Relaxed surfaces of Ca3Ta4O12F2 (R-3m)

Miller indices refer to the conventional cell with roughly a = 7.5 Å, c = 18.0 Å. A slab's termination, or an adsorbate's site, needn't be the most stable one. Unless it was free, the lattice is the bulk crystal's, which may come from another functional.

A (10-11) slab (6 Ca, 4 F, 24 O and 8 Ta atoms), relaxed in r2SCAN with the first 15 atoms held:
42
Lattice="7.3215 0 0 -3.5599 6.3977 0 0 0 27.1114" pbc="T T F"
Ta -1.679 3.14 11.652
Ca 1.982 3.14 11.652
Ta -3.459 6.338 11.652
Ta 0.202 6.338 11.652
O -0.232 4.441 11.991
O 1.925 0.549 12.086
O 4.217 4.449 12.086
O 7.068 0.149 13.58
O 4.195 0.242 13.556
O 5.59 2.614 13.556
F 2.194 3.015 13.841
Ca 1.982 0.987 14.675
Ta 5.642 0.987 14.675
Ca 3.862 4.186 14.675
F -1.79 5.357 15.509
O -2.14 6.185 7.408
O 0.053 4.212 7.834
F 5.861 0.872 7.977
Ca 0.45 1.75 8.32
Ta -1.331 5.134 8.649
Ca 1.935 5.334 8.781
F 1.956 3.122 9.474
O -0.149 6.186 9.715
O -1.855 3.621 9.788
O -3.014 6.057 9.841
O -0.259 1.841 11.332
O 2.016 5.698 11.257
O 4.19 1.821 11.416
O 4.037 1.838 15.769
O 2 5.538 15.76
O -0.474 1.577 15.992
O 1.875 1.307 17.446
Ta 1.88 5.198 17.549
Ta 3.733 1.908 17.586
O 3.201 3.761 17.649
O 0.441 3.875 17.722
Ca -1.627 5.2 17.811
O 4.049 0.057 18.16
Ta 0.041 1.916 18.154
O 3.294 6.316 18.224
O 5.425 2.5 18.281
O 0.588 1.99 19.804

A (10-11) slab (6 Ca, 4 F, 24 O and 8 Ta atoms), relaxed in r2SCAN with the first 17 atoms held:
42
Lattice="7.3215 0 0 -3.5599 6.3977 0 0 0 25.6412" pbc="T T F"
Ca 0.101 2.093 10.966
Ta -1.679 5.292 10.966
Ca 1.982 5.292 10.966
F 1.769 3.264 11.8
O -1.627 3.665 12.086
O -0.232 6.038 12.086
O -3.104 6.13 12.062
O -0.254 1.83 13.556
O 2.039 5.73 13.556
O 4.195 1.838 13.651
Ta -1.679 3.14 13.989
Ca 1.982 3.14 13.989
Ta -3.459 6.338 13.989
Ta 0.202 6.338 13.989
O -0.232 4.441 14.328
O 1.925 0.549 14.423
O 4.217 4.449 14.423
O -1.753 3.576 7.383
O -3.181 6.175 7.429
O -0.216 6.191 7.383
Ca 5.55 1.041 7.723
O 3.262 2.387 7.946
O 0.481 2.363 8.073
Ta -0.116 4.373 8.149
O 1.93 4.829 8.073
Ta 1.868 0.925 8.174
Ta 3.862 4.316 8.174
F 5.815 0.886 9.879
O 1.805 0.807 10.011
O -0.009 4.31 10.024
O 3.934 4.428 10.011
O 6.942 0.223 15.771
O 4.202 0.133 15.878
O 5.689 2.661 15.878
F 2.075 3.084 16.16
Ca 1.888 0.973 17.036
Ta 5.377 1.143 17.039
Ca 3.829 4.274 17.036
F -1.73 5.322 17.562
O 3.974 1.968 17.886
O -0.341 1.07 18.253
O 2.66 6.176 18.253

A (10-14) slab (9 Ca, 6 F, 36 O and 12 Ta atoms), relaxed in r2SCAN with the first 25 atoms held:
63
Lattice="7.4216 0 0 0 10.4252 0 0 0 26.0001" pbc="T T F"
O 2.335 1.074 11.17
O 5.087 1.074 11.17
O 1.449 3.648 11.198
O 5.973 3.648 11.198
Ta 0 4.929 11.578
Ca 3.711 4.929 11.578
Ta 3.711 10.142 11.578
O 1.449 6.21 11.957
O 5.973 6.21 11.957
O 2.335 8.784 11.985
O 5.087 8.784 11.985
F 3.711 3.459 13.218
O 3.711 6.825 13.343
O 3.711 0.428 13.429
Ca 1.855 2.288 13.408
Ca 5.566 2.288 13.408
O 0 4.147 13.387
Ta 1.855 7.5 13.408
Ta 5.566 7.5 13.408
O 0 8.175 13.473
F 0 1.116 13.597
O 1.376 6.216 14.83
O 6.045 6.216 14.83
O 2.262 8.79 14.858
O 5.16 8.79 14.858
O 0.002 5.784 6.69
O 2.174 8.881 7.677
O 5.259 8.892 7.684
Ta 3.71 9.853 8.031
Ta 0.002 4.782 8.114
Ca 7.396 10.294 8.081
O 2.364 0.991 8.348
O 5.066 0.993 8.346
O 1.519 3.696 8.3
O 5.904 3.699 8.302
O -0.001 1.736 9.565
Ta 1.922 2.299 9.657
Ta 5.498 2.302 9.658
O 0.003 5.909 9.693
F 0 8.892 9.742
Ca 1.853 7.689 9.832
Ca 5.569 7.687 9.845
O 3.709 9.253 9.806
O 3.71 3.068 9.859
F 3.709 6.432 9.937
Ca 7.413 9.872 15.04
Ta 0.069 4.919 15.387
Ta 3.689 9.966 15.437
O 5.791 3.614 15.535
O 2.169 0.881 15.781
O 5.267 0.908 15.751
O 1.241 3.442 15.763
Ta 5.458 2.405 16.847
Ca 5.537 7.262 16.821
F 7.402 8.61 16.842
Ca 1.86 7.312 16.894
O 3.738 9.143 17.042
O 7.396 5.723 17.06
Ta 1.83 2.058 17.249
F 3.686 6.283 17.367
O 3.691 2.698 17.534
O 7.127 2.268 17.619
O 1.765 0.909 18.55

A (21-31) slab (15 Ca, 10 F, 60 O and 20 Ta atoms), relaxed in r2SCAN with the first 42 atoms held:
105
Lattice="7.3215 0 0 3.3581 16.0692 0 0 0 26.9415" pbc="T T F"
O 5.283 8.557 11.28
Ca 1.78 1.25 11.453
Ta 5.441 1.25 11.453
Ta 3.459 9.285 11.453
Ta 7.12 9.285 11.453
O 8.957 10.012 11.625
O 3.994 2.362 12.209
O 6.866 2.438 12.152
O 5.291 12.478 12.21
F 8.687 12.956 12.324
O 7.554 7.654 12.48
O 3.104 7.697 12.565
O 7.575 4.945 12.747
Ta 1.679 6.321 12.656
Ca 5.34 6.321 12.656
Ca 7.019 14.355 12.656
O 3.126 4.987 12.832
F 5.35 15.754 12.988
O 5.389 0.164 13.102
O 6.686 10.28 13.103
O 3.814 10.203 13.16
O 1.723 2.63 13.687
Ta 3.56 3.357 13.86
Ta 7.221 3.357 13.86
Ta 5.239 11.391 13.86
Ca 8.9 11.391 13.86
O 5.397 4.084 14.032
O 1.731 6.55 14.617
O 3.792 12.503 14.616
O 6.664 12.58 14.559
F 5.128 7.029 14.731
O 3.994 1.726 14.887
O 6.866 1.769 14.972
Ca 1.78 0.393 15.063
Ta 5.441 0.393 15.063
Ca 3.459 8.428 15.063
O 7.374 15.086 15.154
O 10.246 15.129 15.239
F 9.112 9.827 15.395
O 3.126 4.352 15.51
O 5.187 10.305 15.509
O 7.575 4.275 15.567
O 4.513 3.166 7.181
F 4.923 8.514 7.427
O 6.794 0.403 7.746
Ca 2.448 3.771 7.91
Ta 5.797 2.124 7.962
O 7.335 3.158 7.959
O 4.219 0.667 8.128
Ca 3.85 10.245 8.106
O 2.874 6.021 8.205
F 9.27 11.213 8.217
O 5.258 11.974 8.328
O 7.344 6.032 8.574
O 8.778 14.386 8.828
O 5.172 15.395 8.752
Ca 5.063 6.955 8.868
Ta 3.249 15.169 9.098
Ta 7.056 15.283 9.104
Ta 1.525 6.933 9.192
O 5.506 2.372 9.849
O 3.03 8.306 9.769
O 7.662 8.394 9.805
F 1.824 2.941 10.014
O 3.682 13.52 9.957
Ca 7.196 4.228 10.105
Ca 8.848 12.145 10.114
Ta 5.318 12.262 10.12
O 6.714 13.659 10.268
O 3.908 10.849 10.403
O 6.712 10.92 10.455
O 6.962 0.169 10.642
F 5.411 5.495 10.619
O 1.634 5.884 10.73
O 3.911 0.128 10.778
O 8.826 12.706 16.087
Ca 5.305 5.273 16.191
Ta 3.327 13.535 16.227
Ta 1.732 5.357 16.31
Ta 6.996 13.531 16.31
O 5.157 14.206 16.485
O 7.523 6.732 16.884
O 5.488 0.777 17.012
F 1.876 1.216 17.092
O 3.381 6.582 17.149
O 3.393 9.152 17.137
Ca 8.851 10.796 17.316
Ta 5.125 10.575 17.402
O 3.754 11.819 17.393
O 6.537 11.859 17.419
Ca 7.416 2.612 17.621
F 5.716 3.921 17.78
O 7.039 9.318 17.793
O 7.507 14.535 17.8
O 1.471 4.517 17.902
O 10.133 14.244 17.978
Ta 7.313 7.64 18.413
Ta 3.665 7.916 18.486
Ta 9.135 15.832 18.57
Ca 5.731 15.858 18.707
O 5.536 7.139 18.885
O 7.338 0.659 19.089
O 4.67 9.559 19.052
O 1.835 7.824 19.19
O 4.406 0.14 19.73

A (12-32) slab (15 Ca, 10 F, 60 O and 20 Ta atoms), relaxed in r2SCAN with the first 39 atoms held:
105
Lattice="10.4252 0 0 -5.0001 11.5902 0 0 0 26.7107" pbc="T T F"
O 3.932 2.272 11.282
O 6.493 1.553 11.525
Ca 2.571 0.048 11.605
Ta 7.783 0.048 11.605
Ca 0.071 5.844 11.605
Ta 5.283 5.844 11.605
O 4.073 10.135 11.684
O -3.79 9.415 11.927
F -1.399 4.289 12.13
O 5.995 4.09 12.197
O 1.967 4.171 12.17
O 1.499 10.445 12.514
Ta 5.213 2.376 12.776
O 6.641 6.67 12.778
Ta -2.5 8.171 12.776
Ca 2.713 8.171 12.776
O -1.216 9.672 12.775
O 3.926 5.898 13.039
F 1.399 0.463 13.423
O 8.458 0.581 13.383
O 4.43 0.662 13.356
O -1.21 6.927 13.626
Ta 2.642 4.704 13.948
Ca 7.854 4.704 13.948
O 1.352 6.208 13.869
Ta 0.142 10.499 13.948
Ca 5.354 10.499 13.948
O 3.932 3.2 14.028
O 6.493 2.48 14.271
O 0.853 8.745 14.541
O -3.175 8.827 14.513
F 3.884 8.945 14.474
O 1.357 3.51 14.858
Ca 2.571 1.237 15.12
Ta 7.783 1.237 15.12
O 9.068 2.737 15.119
Ta 0.071 7.032 15.12
O 1.499 11.326 15.122
O -1.216 10.553 15.383
O 0.359 5.488 6.733
O 1.71 10.173 7.089
O 1.491 0.519 7.703
O 9.132 0.228 7.863
O -0.307 2.799 8.036
O -1.715 7.909 8.04
Ta 0.071 4.621 8.206
Ca -2.626 10.074 8.199
Ta 2.835 10.567 8.362
Ta 0.213 1.075 8.826
F 6.709 2.591 8.782
O 3.496 2.879 8.769
O 3.848 9.052 9.011
Ca 5.083 1.341 9.347
O -1.36 5.29 9.298
O 6.571 8.363 9.322
O 1.491 4.952 9.432
Ca 3.029 6.817 9.405
Ta -2.44 6.987 9.416
F -1.376 11.176 9.681
O -4.36 10.949 9.844
O 1.811 11.12 9.845
O 6.541 5.801 10.065
O 1.299 2.044 10.215
Ta 2.682 3.437 10.274
Ca 7.82 3.296 10.441
O 3.938 5.037 10.443
Ta 5.318 9.301 10.441
O 8.965 1.098 10.514
F 1.596 7.38 10.987
O -1.639 7.539 11.011
O 4.524 7.587 11.079
O -0.715 5.28 15.626
O 3.356 5.214 15.702
F 6.784 4.979 15.921
O 8.959 0.089 16.132
Ta 0.016 3.556 16.231
Ca 2.678 9.589 16.245
O -3.888 10.811 16.227
Ca 5.088 3.567 16.262
O -1.353 7.806 16.267
Ta -2.441 9.509 16.298
O 1.243 6.998 16.68
O 3.968 7.496 16.728
F 3.695 1.87 16.837
O 6.872 1.974 16.822
O 0.646 1.822 16.871
O 1.282 4.445 17.538
Ta 2.77 5.734 17.454
Ca -2.312 5.898 17.558
Ta 0.065 0.055 17.798
O -1.386 3.718 17.755
O -1.931 9.641 18.025
O 3.825 4.344 18.092
F 1.67 9.586 18.128
O 6.348 7.175 18.24
O 4.829 9.812 18.231
Ta 4.707 7.911 18.334
Ta 7.915 2.327 18.36
Ca -0.094 8.375 18.354
Ca 2.344 2.524 18.454
O 9.056 0.886 18.824
O 1.388 0.458 18.93
F -0.918 6.562 19.055
O 3.294 6.835 19.067
O 6.854 2.97 19.588

A (11-23) slab (12 Ca, 8 F, 48 O and 16 Ta atoms), relaxed in r2SCAN with the first 37 atoms held:
84
Lattice="7.3215 0 0 -3.5599 12.292 0 0 0 28.749" pbc="T T F"
O 3.508 0.292 11.799
O 0.636 0.384 11.824
O 3.529 4.811 12.526
O -1.521 6.312 12.488
O 0.657 4.77 12.613
F 1.971 10.599 12.894
O 2.031 2.45 12.991
Ta 2.083 0.483 13.165
Ca 5.743 0.483 13.165
Ta 0.303 6.629 13.165
Ta 3.963 6.629 13.165
O -1.425 10.808 13.339
F 5.955 2.659 13.436
O -0.052 8.487 13.717
O 2.126 6.946 13.842
O 4.397 8.447 13.803
O 3.529 0.582 14.506
O 0.657 0.674 14.531
Ca 0.303 3.268 14.738
Ta -1.477 9.414 14.738
Ca 2.183 9.414 14.738
O -0.052 5.863 14.946
O 4.397 5.955 14.97
O 2.24 11.883 15.635
O -0.03 10.381 15.673
O -2.903 10.341 15.76
F 1.971 3.878 16.04
O -1.529 8.02 16.137
Ta -1.477 6.053 16.312
Ca 2.183 6.053 16.312
Ta -3.257 12.199 16.312
Ta 0.403 12.199 16.312
O 5.896 4.086 16.486
F 2.396 8.229 16.583
O 4.397 1.726 16.95
O -0.052 1.766 16.864
O 2.126 0.224 16.988
O 0.722 10.439 7.323
O 4.795 0.613 8.434
Ca -1.306 10.885 8.49
Ta 1.876 10.805 8.646
O 0.435 7.162 8.904
O 3.631 11.789 8.874
O 2.461 9.046 9.238
O 2.107 0.691 9.417
F 5.549 5.084 9.815
Ta 3.954 1.026 10.031
Ta 1.851 7.264 10.006
O 0.608 11.093 9.974
Ta 0.289 1.031 10.145
F -1.479 9.408 10.11
Ca -1.538 7.154 10.21
O 2.063 5.347 10.264
O 0.701 2.836 10.455
O 3.526 2.846 10.541
O 5.785 1.358 10.796
O 3.547 7.282 11.324
O 0.68 7.643 11.441
Ca 5.659 3.829 11.523
Ta 2.151 3.888 11.549
Ca 0.05 9.992 11.844
O 0.172 6.207 17.521
Ca 2.141 2.473 17.771
Ta 5.75 2.723 17.834
O 4.608 6.191 17.752
O 0.936 11.492 18.02
O 3.567 11.616 18.047
Ca 4.263 8.605 18.116
O 0.158 3.611 18.679
O 4.458 3.69 18.84
F -1.46 9.704 18.947
Ta 0.424 5.351 19.146
O 2.273 5.405 19.204
O 5.937 1.555 19.439
Ta 2.091 11.964 19.587
Ca -1.711 11.653 19.742
F 2.201 1.692 19.795
Ta 4.248 5.647 19.878
O 3.886 7.401 20.076
O -1.047 5.778 20.189
O 3.436 11.301 20.614
O 0.586 12.233 20.66
Ca 4.103 2.358 20.781
O 3.918 4.582 21.322
